Relaxed point defects in MgMoN2 (P63/mmc)

Each is one defect in a periodic cell, named by the atoms that it adds and removes. Nearby atoms may have rearranged, and its site needn't be the most stable one. Unless it was free, the lattice is the bulk crystal's, which may come from another functional.

One N vacancy (Mg24Mo24N47, net moment 1 μB), relaxed in r2SCAN:
95
Lattice="-8.7277 -5.039 0 8.7277 -5.039 0 0 0 10.5267" pbc="T T T"
Mg -5.82 -5.038 0.004
Mg -2.914 -5.034 0.005
Mg 0 -5.041 0.004
Mg 2.914 -5.034 0.005
Mg 5.82 -5.038 0.004
Mg -4.357 -2.518 0.005
Mg -1.457 -2.526 0.005
Mg 1.457 -2.526 0.005
Mg 4.357 -2.518 0.005
N -2.9 -8.399 1.338
N 2.9 -8.399 1.338
N -7.277 -5.87 1.338
N -4.362 -5.88 1.341
N -1.449 -5.887 1.338
N 1.449 -5.887 1.338
N 4.362 -5.88 1.341
N 7.277 -5.87 1.338
N -2.909 -3.359 1.341
N 0 -3.357 1.341
N 2.909 -3.359 1.341
Mo -2.902 -6.723 2.629
Mo 0 -6.699 2.633
Mo 2.902 -6.723 2.629
Mo -7.256 -4.209 2.633
Mo -4.362 -4.199 2.631
Mo -1.455 -4.198 2.631
Mo 1.455 -4.198 2.631
Mo 4.362 -4.199 2.631
Mo 7.256 -4.209 2.633
Mo -2.91 -1.681 2.631
Mo 0 -1.672 2.629
Mo 2.91 -1.681 2.631
N -2.914 -8.393 3.927
N 0 -8.398 3.895
N 2.914 -8.393 3.927
N -4.363 -5.879 3.917
N -1.461 -5.877 3.927
N 1.461 -5.877 3.927
N 4.363 -5.879 3.917
N -2.909 -3.359 3.921
N 0 -3.358 3.917
N 2.909 -3.359 3.921
N -1.453 -0.847 3.927
N 1.453 -0.847 3.927
Mg 0 -10.072 5.251
Mg -4.364 -7.557 5.261
Mg -1.45 -7.561 5.251
Mg 1.45 -7.561 5.251
Mg 4.364 -7.557 5.261
Mg -5.82 -5.038 5.259
Mg -2.91 -5.039 5.261
Mg 0 -5.041 5.259
Mg 2.91 -5.039 5.261
Mg 5.82 -5.038 5.259
Mg -1.454 -2.52 5.261
Mg 1.454 -2.52 5.261
N -1.453 -9.237 6.609
N 1.453 -9.237 6.609
N -2.909 -6.719 6.608
N 0 -6.72 6.609
N 2.909 -6.719 6.608
N -4.365 -4.199 6.607
N -1.454 -4.2 6.607
N 1.454 -4.2 6.607
N 4.365 -4.199 6.607
N -2.909 -1.679 6.607
N 0 -1.679 6.608
N 2.909 -1.679 6.607
Mo -2.909 -8.397 7.897
Mo 0 -8.398 7.898
Mo 2.909 -8.397 7.897
Mo -4.365 -5.878 7.897
Mo -1.455 -5.88 7.897
Mo 1.455 -5.88 7.897
Mo 4.365 -5.878 7.897
Mo -2.909 -3.359 7.896
Mo 0 -3.361 7.897
Mo 2.909 -3.359 7.896
Mo -1.453 -0.84 7.897
Mo 1.453 -0.84 7.897
N -1.445 -9.233 9.198
N 1.445 -9.233 9.198
N -2.915 -6.715 9.185
N 0 -6.729 9.198
N 2.915 -6.715 9.185
N -4.365 -4.198 9.185
N -1.455 -4.201 9.185
N 1.455 -4.201 9.185
N 4.365 -4.198 9.185
N -2.908 -1.68 9.185
N 0 -1.686 9.185
N 2.908 -1.68 9.185
Mg -1.494 -7.535 10.517
Mg 1.494 -7.535 10.517
Mg 0 -0.046 10.517
